Relaxed structures: YOBr on WTeS

In the stack, the two sheets are strained by up to about 3% to share a cell.

The stack (Br20O20S15Te15W15Y20), relaxed in r2SCAN+rVV10:
105
Lattice="12.0765 0 0 -0.2323 12.0742 0 0 0 26.3962" pbc="T T F"
Te 6.974 0.267 7.003
Te 3.738 1.072 7.003
Te 0.502 1.876 7.003
Te 9.342 2.681 7.004
Te 6.107 3.485 7.002
Te 2.871 4.29 6.999
Te 11.711 5.095 6.997
Te 8.475 5.9 6.997
Te 5.24 6.706 6.997
Te 2.004 7.512 6.998
Te 10.845 8.318 6.998
Te 7.608 9.122 7
Te 4.372 9.927 7.001
Te 1.136 10.732 7.001
Te 9.978 11.537 7.001
W 12.072 0.004 8.898
W 8.838 0.807 8.899
W 5.601 1.613 8.9
W 2.365 2.418 8.899
W 11.207 3.223 8.898
W 7.969 4.029 8.898
W 4.734 4.833 8.894
W 1.499 5.64 8.89
W 10.341 6.446 8.888
W 7.105 7.25 8.889
W 3.868 8.052 8.893
W 0.63 8.857 8.895
W 9.471 9.661 8.895
W 6.234 10.468 8.897
W 2.997 11.274 8.897
S 6.975 0.263 10.375
S 3.739 1.072 10.379
S 0.505 1.878 10.38
S 9.343 2.684 10.38
S 6.104 3.49 10.377
S 2.87 4.298 10.368
S 11.713 5.102 10.359
S 8.482 5.906 10.356
S 5.247 6.705 10.362
S 2.008 7.509 10.369
S 10.844 8.315 10.373
S 7.606 9.119 10.373
S 4.368 9.924 10.37
S 1.132 10.728 10.369
S 9.975 11.528 10.371
Br 10.565 0.777 13.817
Br 6.919 1.981 13.816
Br 3.274 3.183 13.821
Br 11.702 4.389 13.83
Br 8.048 5.599 13.833
Br 4.399 6.812 13.826
Br 0.758 8.021 13.818
Br 9.196 9.227 13.815
Br 5.555 10.436 13.819
Br 1.906 11.645 13.82
Y 4.525 0.774 15.468
Y 0.879 1.981 15.469
Y 9.31 3.187 15.469
Y 5.664 4.395 15.47
Y 2.017 5.603 15.47
Y 10.448 6.811 15.47
Y 6.802 8.019 15.47
Y 3.155 9.226 15.469
Y 11.585 10.433 15.469
Y 7.938 11.64 15.468
O 0.31 0.169 16.612
O 6.348 0.169 16.6
O 2.702 1.377 16.601
O 8.74 1.377 16.612
O 5.095 2.585 16.612
O 11.133 2.584 16.601
O 1.449 3.793 16.614
O 7.487 3.792 16.602
O 3.839 5 16.6
O 9.878 5 16.612
O 0.193 6.207 16.599
O 6.231 6.207 16.613
O 2.585 7.414 16.613
O 8.624 7.415 16.6
O 4.978 8.622 16.599
O 11.017 8.622 16.612
O 1.333 9.83 16.601
O 7.371 9.83 16.614
O 3.723 11.037 16.612
O 9.761 11.037 16.599
Y 10.563 0.773 17.736
Y 6.918 1.981 17.736
Y 3.271 3.188 17.736
Y 11.701 4.396 17.736
Y 8.055 5.603 17.736
Y 4.409 6.81 17.736
Y 0.763 8.018 17.736
Y 9.193 9.226 17.737
Y 5.547 10.434 17.736
Y 1.901 11.641 17.737
Br 4.524 0.773 19.4
Br 0.879 1.981 19.4
Br 9.31 3.188 19.4
Br 5.663 4.397 19.4
Br 2.017 5.603 19.4
Br 10.447 6.81 19.4
Br 6.801 8.018 19.399
Br 3.155 9.225 19.4
Br 11.585 10.434 19.4
Br 7.939 11.64 19.4
